Relaxed structures from a DFT study of P substituting for Co at the coincidence interface of B20 CoSi(001) with O-terminated α-quartz SiO2(0001)

They can include metastable forms and reference structures, such as a clean host or a free molecule. Learned potentials proposed many of the starting structures, and made any amorphous part.

A periodic cell (Co81O84Si116), relaxed in r2SCAN with the first 53 atoms held:
281
Lattice="8.7644 0 0 -4.3822 17.5288 0 0.4487 0.4788 22.386" pbc="T T T"
Si 4.961 2.106 0.055
Si 5.24 7.024 0.192
Co 1.742 8.999 0.379
Si 0.798 11.449 0.407
Si 0.875 2.585 0.453
Si -3.545 15.672 0.505
Si 0.904 15.664 0.513
Co 1.72 0.313 0.612
Co 6.08 4.742 0.554
Co 1.71 4.808 0.555
Si 0.775 6.864 0.585
Co 6.117 9.206 0.722
Co 1.696 13.531 0.729
Co 6.09 0.322 0.773
Co -2.66 13.545 0.801
Si -0.496 4.602 1.247
Si 8.269 0.207 1.279
Si -0.508 8.976 1.32
Si 3.877 13.313 1.329
Si 3.868 0.141 1.441
Co 3.057 2.437 1.383
Si 3.843 4.599 1.356
Co -1.408 6.84 1.446
Co 3.075 6.915 1.446
Si 3.875 9.056 1.356
Co -1.292 11.284 1.366
Si -0.504 13.457 1.439
Co 7.423 2.461 1.516
Co 2.893 11.208 1.535
Co -1.381 15.606 1.588
Co 3.031 15.618 1.562
Si 5.923 9.866 20.24
Si 1.779 1.91 20.289
Si 1.935 6.838 20.293
Si 1.665 12.05 20.29
Si -2.712 14.77 20.303
Si 1.408 17.558 20.334
Si 5.902 5.007 20.362
O 5.599 11.293 20.96
O 2.257 5.487 21.055
O 2.32 0.68 21.152
O 5.605 1.396 21.216
O 0.958 2.953 21.24
O -2.026 13.551 21.185
O 5.63 6.295 21.336
O 5.339 15.816 21.296
O 1.158 16.252 21.252
O 1.503 8 21.426
O 6.083 8.739 21.401
O 1.635 10.843 21.438
O 1.351 13.187 21.415
O 6.093 3.86 21.544
Si -2.283 12.115 22.076
Co 0.833 1.568 2.688
Co 5.19 1.593 2.742
Si 1.705 3.798 2.694
Si 6.035 3.793 2.658
Co 0.84 5.941 2.712
Co 5.184 5.952 2.687
Si 1.69 8.198 2.692
Si 6.041 8.172 2.728
Co 0.759 10.285 2.693
Co 5.199 10.338 2.788
Si -2.734 12.513 2.776
Si 1.662 12.567 2.791
Co 0.804 14.726 2.838
Co 5.15 14.71 2.78
Si -2.725 16.946 2.783
Si 1.686 16.944 2.812
Si -1.327 5.948 3.526
Si 3.065 5.975 3.545
Si -1.353 10.354 3.54
Si 3.049 1.589 3.56
Si 7.438 1.597 3.575
Co -0.41 3.724 3.607
Co 3.933 3.716 3.611
Co -0.439 8.096 3.616
Co 3.941 8.117 3.637
Si 3.048 10.355 3.584
Si -1.353 14.729 3.64
Si 3.039 14.736 3.633
Co -0.459 12.48 3.667
Co 3.915 12.482 3.685
Co -0.455 16.875 3.695
Co 3.941 16.89 3.677
Co 1.722 0.277 4.936
Co 6.131 0.269 4.941
Co 1.748 4.633 4.885
Co 6.139 4.626 4.87
Si 0.887 6.779 4.929
Si 5.26 6.766 4.915
Co 1.743 9.03 4.885
Co 6.107 9.022 4.896
Co -2.665 13.407 4.945
Si 0.872 2.402 4.959
Si 5.261 2.403 4.953
Si 0.864 11.166 4.956
Si 5.245 11.172 4.987
Co 1.735 13.404 4.965
Si -3.547 15.555 5.011
Si 0.859 15.569 5.024
Si 3.888 4.582 5.743
Si -0.516 8.988 5.732
Si 3.85 0.2 5.827
Si 8.236 0.233 5.821
Co 3.009 2.417 5.825
Co 7.411 2.475 5.839
Si -0.49 4.591 5.753
Co -1.361 6.825 5.755
Co 3.021 6.83 5.8
Si 3.879 8.98 5.771
Co -1.378 11.213 5.829
Co 2.979 11.229 5.85
Si -0.514 13.357 5.802
Si 3.862 13.359 5.824
Co -1.415 15.602 5.853
Co 2.992 15.635 5.873
Co 5.238 5.921 7.043
Co 0.771 1.546 7.131
Co 5.233 1.51 7.073
Si 1.685 3.747 7.115
Co 0.838 5.896 7.081
Si 1.727 8.132 7.139
Si 6.08 8.161 7.093
Co 0.836 10.245 7.055
Co 5.176 10.298 7.115
Co 0.804 14.688 7.113
Si 6.118 3.764 7.182
Si -2.713 12.533 7.203
Co 5.146 14.69 7.153
Si -2.745 16.91 7.202
Si 1.663 12.491 7.341
Si 1.672 16.939 7.321
Co 3.935 3.742 7.889
Si 3.095 5.94 7.93
Si -1.27 6.051 7.889
Co -0.41 8.12 7.929
Si 3.02 10.306 7.935
Si -1.346 14.644 7.899
Si 2.9 14.663 7.921
Si 3.195 1.535 8.025
Co 3.934 8.064 8.042
Si -1.229 10.415 8.015
Co -0.512 12.544 8.009
Co 3.906 12.52 8.05
Co -0.515 16.786 8.039
Si 7.369 1.536 8.088
Co 3.871 16.944 8.103
Co -0.422 3.661 8.177
Co 1.661 0.335 9.237
Co 6.3 4.847 9.243
Co 6.171 9.064 9.17
Co 5.795 2.675 9.282
Co 1.801 4.649 9.278
Si 5.352 6.838 9.348
Co -2.642 13.354 9.347
Si 1.113 2.459 9.366
Si 0.917 6.857 9.428
Co 1.828 8.925 9.383
Co 0.735 11.082 9.416
Si 5.28 11.121 9.453
Co 1.872 15.996 9.502
Co 5.142 0.502 9.618
Co 1.834 13.279 9.65
Co 4.077 14.772 9.708
Si -2.702 15.657 9.759
Si 4.16 4.617 9.929
Co 3.302 2.425 10.047
Si -0.459 9.155 9.998
Co 2.96 11.075 9.999
Co -0.492 15.044 9.966
Si -0.407 4.913 10.118
Co -1.252 7.064 10.122
Co 3.061 6.653 10.245
Si 4.06 9.032 10.15
Si -0.665 12.667 10.356
Si 3.847 16.883 10.354
Si -1.059 17.349 10.596
Si 4.116 12.841 10.674
Si 5.588 1.848 11.322
Si 1.683 14.73 11.311
Si 1.972 5.085 11.423
Si 1.647 9.999 11.42
O 4.073 8.044 11.572
O 0.219 4.913 11.833
O 4.035 17.589 11.811
O -1.088 12.238 11.916
O 7.185 6.826 11.993
O 0.171 15.006 12.028
O 4.242 2.475 12.094
O 0.162 9.982 12.184
O -1.315 17.114 12.232
O 4.34 12.733 12.301
O 6.71 1.889 12.521
O 2.551 14.673 12.702
O 2.549 4.38 12.764
O 2.491 9.65 12.797
Si -0.645 5.964 12.913
Si -0.518 11.207 13.027
Si 7.965 0.995 13.052
Si 3.649 8.565 13.077
Si -0.492 16.038 13.125
Si 3.68 3.369 13.338
Si 3.684 13.738 13.382
O 0.408 1.945 13.573
O 0.546 6.781 13.635
O 4.891 9.275 13.781
O 0.577 12.019 13.891
O 0.625 16.859 13.933
O 4.842 4.237 14.012
O 7.396 4.984 13.97
O 3.077 7.365 13.996
O -1.576 10.482 13.989
O 4.83 14.693 13.965
O -1.378 15.176 14.149
O 2.954 2.356 14.347
O 3.111 17.604 14.29
O 3.031 12.838 14.544
Si 1.445 2.019 14.832
Si 1.677 7.031 14.758
Si 6.068 9.66 14.801
Si 6.153 4.558 14.907
Si -2.665 14.622 14.946
Si 1.77 17.112 15.041
Si 1.638 12.242 15.088
O 1.46 0.568 15.514
O 6.6 8.294 15.501
O -2.417 13.113 15.474
O 1.859 5.696 15.628
O 6.541 3.218 15.712
O 1.242 8.273 15.694
O 1.967 10.827 15.772
O 2.09 15.731 15.809
O 1.041 3.176 15.883
O 5.824 5.779 15.912
O 5.53 10.64 15.967
O 5.648 0.739 16.053
O 1.034 13.305 16.152
O -2.991 15.535 16.223
Si 6.123 7.206 16.613
Si 1.489 9.56 16.637
Si 5.879 12.073 16.627
Si 1.428 4.535 16.672
Si -3.027 17.058 16.738
Si 6.015 2.133 16.797
Si 1.488 14.682 16.887
O 4.75 7.694 17.314
O 0.106 9.949 17.377
O 4.53 12.571 17.352
O 4.707 2.716 17.528
O 0.1 4.957 17.483
O 4.338 17.246 17.521
O 0.185 15.342 17.558
O -1.712 17.264 17.647
O 2.689 4.374 17.661
O 7.288 7.047 17.724
O 2.641 9.251 17.713
O -1.671 11.905 17.692
O 7.202 1.883 17.855
O 2.642 14.347 17.97
Si 3.836 8.44 18.417
Si -0.622 10.924 18.435
Si 3.784 3.575 18.537
Si -0.534 6.003 18.537
Si 3.788 13.363 18.544
Si -0.667 16.365 18.484
Si 8.164 0.807 18.589
O 0.705 1.553 19.129
O 0.342 17.444 19.132
O 4.741 9.51 19.225
O 0.473 11.822 19.225
O 4.741 4.633 19.331
O 0.652 6.791 19.281
O 4.91 14.193 19.331
O 3.211 7.384 19.45
O -1.425 9.988 19.48
O 3.052 12.28 19.515
O -1.497 15.434 19.5
O 3.054 2.624 19.583
O 7.296 5.198 19.59
O 2.911 17.585 19.725

A periodic cell (Co80O84PSi116, net moment 17.2 μB), relaxed in r2SCAN with the first 53 atoms held:
281
Lattice="8.7644 0 0 -4.3822 17.5288 0 0.4487 0.4788 22.386" pbc="T T T"
Si 4.961 2.106 0.055
Si 5.24 7.024 0.192
Co 1.742 8.999 0.379
Si 0.798 11.449 0.407
Si 0.875 2.585 0.453
Si -3.545 15.672 0.505
Si 0.904 15.664 0.513
Co 1.72 0.313 0.612
Co 6.08 4.742 0.554
Co 1.71 4.808 0.555
Si 0.775 6.864 0.585
Co 6.117 9.206 0.722
Co 1.696 13.531 0.729
Co 6.09 0.322 0.773
Co -2.66 13.545 0.801
Si -0.496 4.602 1.247
Si 8.269 0.207 1.279
Si -0.508 8.976 1.32
Si 3.877 13.313 1.329
Si 3.868 0.141 1.441
Co 3.057 2.437 1.383
Si 3.843 4.599 1.356
Co -1.408 6.84 1.446
Co 3.075 6.915 1.446
Si 3.875 9.056 1.356
Co -1.292 11.284 1.366
Si -0.504 13.457 1.439
Co 7.423 2.461 1.516
Co 2.893 11.208 1.535
Co -1.381 15.606 1.588
Co 3.031 15.618 1.562
Si 5.923 9.866 20.24
Si 1.779 1.91 20.289
Si 1.935 6.838 20.293
Si 1.665 12.05 20.29
Si -2.712 14.77 20.303
Si 1.408 17.558 20.334
Si 5.902 5.007 20.362
O 5.599 11.293 20.96
O 2.257 5.487 21.055
O 2.32 0.68 21.152
O 5.605 1.396 21.216
O 0.958 2.953 21.24
O -2.026 13.551 21.185
O 5.63 6.295 21.336
O 5.339 15.816 21.296
O 1.158 16.252 21.252
O 1.503 8 21.426
O 6.083 8.739 21.401
O 1.635 10.843 21.438
O 1.351 13.187 21.415
O 6.093 3.86 21.544
Si -2.283 12.115 22.076
Co 0.814 1.571 2.693
Co 5.179 1.579 2.748
Si 1.7 3.805 2.693
Si 6.032 3.776 2.684
Co 0.802 5.931 2.732
Co 5.167 5.918 2.719
Si 1.684 8.176 2.714
Co 0.768 10.28 2.671
Si 6.025 8.152 2.751
Co 5.163 10.328 2.8
Si -2.744 12.508 2.777
Si 1.651 12.559 2.798
Co 0.784 14.713 2.849
Co 5.142 14.701 2.8
Si -2.726 16.947 2.777
Si 1.685 16.935 2.804
Si -1.344 5.966 3.539
Si -1.373 10.35 3.539
Si 3.034 1.599 3.557
Si 7.436 1.591 3.567
Co -0.424 3.72 3.643
Co 3.929 3.722 3.622
Si 3.041 5.982 3.557
Co -0.454 8.11 3.633
Si 3.022 10.353 3.605
Si -1.37 14.73 3.648
Si 3.028 14.735 3.634
Co 3.93 8.113 3.66
Co -0.461 12.465 3.674
Co 3.905 12.485 3.704
Co -0.434 16.878 3.712
Co 3.932 16.884 3.683
Co 1.712 0.287 4.919
Co 6.121 0.302 4.932
Co 6.121 4.634 4.86
Co 1.731 4.656 4.883
Co 1.707 9.04 4.894
Co 6.081 9.035 4.911
Co -2.694 13.406 4.944
Si 0.871 2.413 4.968
Si 5.226 2.421 4.959
Si 0.857 6.791 4.954
Si 5.231 6.774 4.956
Si 0.834 11.167 4.992
Si 5.211 11.168 5.014
Co 1.706 13.4 4.953
Si -3.551 15.558 5.013
Si 0.839 15.555 5.052
Si 3.828 0.235 5.819
Si 8.257 0.22 5.818
Co 3.002 2.448 5.834
Co 7.358 2.474 5.812
Si -0.513 4.623 5.759
Si 3.863 4.601 5.763
Co -1.401 6.834 5.79
Co 2.993 6.853 5.825
Si -0.543 8.987 5.769
Si 3.831 8.997 5.808
Si -0.538 13.37 5.815
Si 3.827 13.379 5.842
Co -1.415 11.212 5.855
Co 2.949 11.264 5.886
Co -1.418 15.617 5.86
Co 2.965 15.635 5.888
Co 0.777 1.547 7.126
Co 5.196 1.528 7.08
Si 1.688 3.766 7.123
Co 0.826 5.926 7.099
Co 5.184 5.906 7.093
Si 6.037 8.159 7.143
Co 0.807 10.259 7.08
Co 5.115 14.699 7.149
Si 6.074 3.737 7.224
Si 1.692 8.16 7.182
Co 5.113 10.296 7.15
Si -2.771 12.521 7.184
Co 0.792 14.699 7.197
Si -2.729 16.936 7.208
Si 1.701 16.983 7.25
Si 1.635 12.54 7.334
Si -1.411 14.699 7.933
Si 7.383 1.559 7.967
Co 3.921 3.746 7.961
Co -0.423 3.782 7.953
Si 3.042 5.983 7.96
Si 7.452 5.997 7.952
Co -0.464 8.093 7.952
Si -1.26 10.392 8.039
Co -0.547 12.527 8.008
Si 2.984 14.727 8.028
Co -0.467 16.922 8.046
Si 3.124 1.631 8.08
Co 3.886 8.133 8.118
Si 2.967 10.402 8.067
Co 3.851 12.557 8.145
Co 3.907 16.926 8.097
Co 6.17 4.718 9.242
Co 6.142 9.085 9.215
Co -2.745 13.413 9.25
Co 1.712 0.32 9.288
Co 1.712 4.652 9.267
Si 5.305 6.827 9.361
Co 1.75 8.993 9.43
Co 0.751 11.211 9.441
P 0.826 15.83 9.409
Si 0.773 2.422 9.474
Si 0.825 6.831 9.461
Si 5.289 11.193 9.46
Co 5.945 0.425 9.611
Co 1.365 13.595 9.605
Si -3.525 15.596 9.577
Co 7.264 2.622 9.873
Si 4.042 4.719 9.935
Si -0.499 9.046 10.039
Co -1.206 15.392 10.029
Co 2.877 15.651 10.08
Co 2.979 2.548 10.228
Si -0.497 4.719 10.185
Co 2.977 6.718 10.239
Co -1.325 6.968 10.155
Si 4.03 9.104 10.222
Co 3.028 11.208 10.229
Si 3.924 13.588 10.237
Si 8.259 0.419 10.297
Si -0.867 12.906 10.373
Si -0.764 17.721 10.545
Si 5.797 2.007 11.363
Si 1.934 5.099 11.417
Si 1.636 9.973 11.458
O 4.04 8.078 11.618
Si 1.549 14.659 11.588
O 3.972 12.799 11.751
O 4.332 2.685 11.922
O 0.254 4.933 11.906
O -1.162 12.315 11.916
O 4.119 17.752 11.934
O 7.15 6.775 12.033
O 0.092 10.043 12.103
O 0.092 15.105 12.199
O -1.042 17.389 12.184
O 6.554 1.799 12.818
O 2.619 4.492 12.765
O 2.372 9.576 12.881
Si -0.624 5.975 12.951
Si -0.561 11.256 12.983
O 2.363 14.443 12.985
Si 3.612 8.572 13.13
Si 7.954 1.052 13.211
Si 3.65 13.484 13.205
Si -0.5 16.244 13.2
Si 3.737 3.44 13.276
O 0.548 6.847 13.649
O 0.341 2.078 13.717
O 4.913 14.331 13.696
O 4.833 9.344 13.81
O 0.578 12.006 13.848
O -1.616 10.52 13.939
O 4.902 4.236 14.019
O 7.456 5.005 14.043
O 3.098 7.364 14.069
O -1.562 15.468 14.127
O 0.642 16.899 14.101
O 2.974 2.374 14.203
O 3.178 12.416 14.312
O 3.201 17.565 14.41
Si 1.512 2.054 14.844
Si 1.679 7.016 14.788
Si 6.047 9.716 14.796
Si -2.756 14.65 14.838
Si 6.184 4.592 14.941
Si 1.723 12.133 14.988
Si 1.831 17.144 15.156
O 1.573 0.58 15.466
O 6.578 8.355 15.506
O -2.334 13.237 15.523
O 1.858 5.644 15.596
O 1.924 10.737 15.74
O 6.57 3.282 15.789
O 1.226 8.194 15.794
O 5.805 5.833 15.902
O 5.562 10.732 15.949
O 2.157 15.776 15.926
O 1.191 3.133 15.996
O 1.273 13.298 16.018
O -3.345 15.579 16.01
O 5.717 0.789 16.145
Si 6.109 7.252 16.612
Si 5.914 12.155 16.625
Si -3.094 17.045 16.644
Si 1.445 4.553 16.711
Si 1.457 9.523 16.673
Si 6.019 2.204 16.864
Si 1.538 14.646 16.886
O 4.731 7.737 17.308
O 4.539 12.619 17.332
O 0.074 9.949 17.384
O 4.302 17.37 17.442
O 4.659 2.767 17.512
O 0.078 4.977 17.456
O 0.176 15.22 17.534
O -1.757 17.055 17.552
O 2.672 4.484 17.75
O 7.273 7.072 17.725
O -1.659 11.951 17.708
O 2.612 9.278 17.763
O 7.17 1.988 17.972
O 2.619 14.32 18.04
Si 3.822 8.458 18.43
Si -0.626 10.944 18.44
Si -0.658 16.281 18.448
Si -0.543 6.02 18.526
Si 8.149 0.854 18.591
Si 3.762 3.615 18.557
Si 3.792 13.349 18.563
O 0.715 1.546 19.134
O 0.34 17.38 19.108
O 4.736 9.526 19.23
O 0.486 11.836 19.21
O 4.741 4.649 19.339
O 0.659 6.79 19.265
O 4.912 14.192 19.335
O 3.217 7.389 19.46
O -1.426 10.01 19.487
O 3.072 12.253 19.532
O -1.474 15.402 19.517
O 3.051 2.63 19.583
O 7.295 5.213 19.587
O 2.908 17.584 19.708

A periodic cell (Co80O84PSi116, net moment 16 μB), relaxed in r2SCAN with the first 53 atoms held:
281
Lattice="8.7644 0 0 -4.3822 17.5288 0 0.4487 0.4788 22.386" pbc="T T T"
Si 4.961 2.106 0.055
Si 5.24 7.024 0.192
Co 1.742 8.999 0.379
Si 0.798 11.449 0.407
Si 0.875 2.585 0.453
Si -3.545 15.672 0.505
Si 0.904 15.664 0.513
Co 1.72 0.313 0.612
Co 6.08 4.742 0.554
Co 1.71 4.808 0.555
Si 0.775 6.864 0.585
Co 6.117 9.206 0.722
Co 1.696 13.531 0.729
Co 6.09 0.322 0.773
Co -2.66 13.545 0.801
Si -0.496 4.602 1.247
Si 8.269 0.207 1.279
Si -0.508 8.976 1.32
Si 3.877 13.313 1.329
Si 3.868 0.141 1.441
Co 3.057 2.437 1.383
Si 3.843 4.599 1.356
Co -1.408 6.84 1.446
Co 3.075 6.915 1.446
Si 3.875 9.056 1.356
Co -1.292 11.284 1.366
Si -0.504 13.457 1.439
Co 7.423 2.461 1.516
Co 2.893 11.208 1.535
Co -1.381 15.606 1.588
Co 3.031 15.618 1.562
Si 5.923 9.866 20.24
Si 1.779 1.91 20.289
Si 1.935 6.838 20.293
Si 1.665 12.05 20.29
Si -2.712 14.77 20.303
Si 1.408 17.558 20.334
Si 5.902 5.007 20.362
O 5.599 11.293 20.96
O 2.257 5.487 21.055
O 2.32 0.68 21.152
O 5.605 1.396 21.216
O 0.958 2.953 21.24
O -2.026 13.551 21.185
O 5.63 6.295 21.336
O 5.339 15.816 21.296
O 1.158 16.252 21.252
O 1.503 8 21.426
O 6.083 8.739 21.401
O 1.635 10.843 21.438
O 1.351 13.187 21.415
O 6.093 3.86 21.544
Si -2.283 12.115 22.076
Co 0.816 1.567 2.692
Co 5.185 1.585 2.742
Si 1.699 3.804 2.687
Si 6.039 3.778 2.692
Co 0.803 5.935 2.731
Co 5.165 5.913 2.714
Si 6.023 8.147 2.749
Si 1.681 8.173 2.712
Co 0.771 10.278 2.662
Co 5.168 10.328 2.794
Si -2.733 12.507 2.774
Si 1.658 12.561 2.793
Co 0.794 14.716 2.846
Co 5.155 14.696 2.797
Si -2.717 16.949 2.778
Si 1.691 16.94 2.812
Si -1.349 5.955 3.537
Si -1.371 10.342 3.531
Si 3.039 1.594 3.556
Si 7.436 1.592 3.574
Co -0.418 3.727 3.614
Co 3.929 3.714 3.627
Si 3.04 5.978 3.554
Co -0.46 8.105 3.629
Co 3.926 8.108 3.65
Si 3.024 10.34 3.594
Si -1.351 14.73 3.643
Si 3.044 14.739 3.625
Co -0.451 12.46 3.667
Co 3.916 12.485 3.697
Co -0.44 16.879 3.704
Co 3.952 16.891 3.674
Co 1.728 0.287 4.927
Co 6.111 0.284 4.936
Co 1.73 4.647 4.875
Co 6.1 4.638 4.87
Co 1.7 9.03 4.896
Co 6.079 9.024 4.91
Co -2.662 13.409 4.94
Co 1.734 13.4 4.949
Si 0.864 2.415 4.952
Si 5.233 2.406 4.965
Si 0.845 6.783 4.951
Si 5.219 6.768 4.952
Si 0.842 11.153 4.975
Si 5.222 11.164 4.998
Si -3.53 15.563 5.009
Si 0.86 15.572 5.048
Si -0.52 4.612 5.737
Si 3.845 0.216 5.84
Si 8.239 0.233 5.81
Co 2.997 2.441 5.833
Co 7.379 2.478 5.807
Si 3.853 4.592 5.762
Co -1.41 6.828 5.788
Co 2.969 6.841 5.827
Si -0.546 8.979 5.763
Si 3.828 8.969 5.79
Co -1.406 11.218 5.839
Si -0.487 13.348 5.8
Si 3.871 13.385 5.826
Co 2.997 15.633 5.846
Co 2.966 11.248 5.859
Co -1.388 15.623 5.862
Co 5.163 1.512 7.097
Co 0.777 1.556 7.096
Si 1.679 3.751 7.131
Co 0.802 5.902 7.098
Co 5.155 5.903 7.088
Si 6.014 8.138 7.144
Co 0.774 10.29 7.087
Co 5.094 10.282 7.139
Si 6.048 3.725 7.19
Si 1.65 8.154 7.181
Si -2.737 12.503 7.202
Co 0.835 14.701 7.187
Co 5.19 14.704 7.163
Si -2.722 16.937 7.223
Si 1.68 12.549 7.292
Si 1.651 16.956 7.291
Si -1.349 14.578 7.821
Si 7.36 1.551 7.933
Co -0.439 3.769 7.942
Si 7.411 5.971 7.936
Co -0.506 8.084 7.95
Si 3.038 14.789 7.932
Co 3.905 3.721 7.971
Si 3.007 5.956 7.954
Si 2.926 10.316 7.987
Si -1.317 10.358 7.995
Co -0.475 12.446 8.038
Co 3.894 12.48 8.027
Co 3.893 16.977 8.04
Si 3.125 1.587 8.056
Co 3.859 8.104 8.105
Co -0.527 16.781 8.269
Co 6.125 4.686 9.239
Co 6.109 9.088 9.231
Co 1.671 0.42 9.274
Co 1.673 4.619 9.293
Si 0.777 6.776 9.44
Si 5.254 6.807 9.368
Co 1.673 8.921 9.44
Co -2.734 13.392 9.366
Si 0.671 2.421 9.514
Si 5.159 11.121 9.467
Co 1.778 16.097 9.463
Co 2.12 13.623 9.592
Si -2.421 15.746 9.63
Co 5.491 0.823 9.658
Co 7.163 2.658 9.837
Co -0.287 14.508 9.826
Co 4.182 15.263 9.832
Si 4.003 4.725 9.935
P 0.667 12.104 9.918
Co 2.726 11.187 10.039
Co -1.395 6.883 10.145
Si -0.53 8.88 10.062
Si 7.778 0.274 10.19
Co 3.007 2.505 10.23
Si -0.53 4.697 10.21
Co 2.932 6.695 10.229
Si 3.902 9.089 10.18
Si 4.068 13.039 10.538
Si -0.835 17.691 10.535
Si -1.322 12.575 10.739
Si 1.71 14.921 11.33
Si 5.73 2.183 11.424
Si 1.873 5.117 11.441
Si 1.56 9.953 11.458
O 4.021 8.142 11.607
O 3.855 17.723 11.798
O 0.194 4.928 11.932
O 4.283 2.839 11.987
O 7.057 6.715 12.034
O 0.21 14.922 12.072
O -1.137 17.105 12.075
O 0.076 10.148 12.169
O 4.246 12.844 12.169
O -1.566 12.161 12.301
O 2.647 14.875 12.666
O 6.504 1.884 12.848
O 2.535 4.565 12.826
O 2.37 9.633 12.863
Si -0.699 5.964 12.974
Si 7.871 1.028 13.14
Si 3.591 8.608 13.124
Si -0.457 16.031 13.083
Si -0.634 11.175 13.202
Si 3.655 3.522 13.345
Si 3.655 13.795 13.329
O 0.339 1.975 13.616
O 0.467 6.858 13.661
O 4.823 9.336 13.844
O 3.04 7.383 14.021
O 0.454 12.072 13.97
O 4.828 14.648 13.987
O 0.635 16.822 13.951
O 4.803 4.3 14.127
O 7.385 5.008 14.084
O -1.425 15.216 14.072
O 2.919 2.377 14.196
O -1.494 10.28 14.197
O 2.933 12.867 14.425
O 3.142 17.554 14.358
Si 1.449 2.036 14.804
Si 1.628 7.058 14.769
Si 6.007 9.596 14.905
Si -2.65 14.619 14.936
Si 6.145 4.536 14.998
Si 1.604 12.257 15.091
Si 1.773 17.078 15.068
O 1.52 0.583 15.484
O 6.483 8.195 15.548
O -2.389 13.109 15.479
O 1.809 5.712 15.623
O 6.539 3.154 15.719
O 1.219 8.29 15.729
O 1.976 10.832 15.737
O 2.093 15.695 15.829
O 1.101 3.175 15.893
O 5.508 10.633 16.04
O 5.628 0.692 16.087
O 5.81 5.681 16.083
O 1.061 13.283 16.216
O -2.959 15.55 16.205
Si 1.479 9.593 16.639
Si 5.868 12.092 16.645
Si 1.423 4.55 16.678
Si 6.07 7.143 16.706
Si -3.01 17.079 16.713
Si 5.991 2.096 16.816
Si 1.483 14.68 16.927
O 4.504 12.626 17.321
O 4.695 7.662 17.365
O 0.095 10.009 17.361
O 4.678 2.708 17.516
O 0.079 4.947 17.481
O 4.346 17.275 17.483
O 0.167 15.348 17.559
O 2.689 4.416 17.668
O 2.624 9.29 17.727
O -1.702 11.941 17.732
O -1.717 17.282 17.652
O 7.261 7.052 17.795
O 7.172 1.869 17.886
O 2.622 14.376 18.034
Si 3.809 8.469 18.439
Si -0.634 10.955 18.444
Si 3.776 3.589 18.531
Si -0.677 16.377 18.487
Si 8.161 0.797 18.587
Si -0.535 5.99 18.555
Si 3.778 13.374 18.554
O 0.696 1.545 19.139
O 0.337 17.45 19.136
O 4.737 9.537 19.221
O 0.465 11.847 19.23
O 4.753 4.636 19.316
O 0.67 6.779 19.263
O 4.913 14.184 19.338
O 3.206 7.42 19.484
O -1.424 9.996 19.48
O 3.054 12.27 19.51
O -1.504 15.443 19.5
O 3.041 2.64 19.577
O 7.316 5.181 19.621
O 2.912 17.559 19.718
